Relaxed crystal structures

GaPaTe (I4/mmm), relaxed in PBEsol:
{"group": "I4/mmm", "cell": {"a": 4.173, "c": 16.549}, "sites": [["Ga", "4c", 0, 0.5, 0], ["Pa", "4e", 0, 0, 0.129], ["Te", "4e", 0, 0, 0.3228]]}
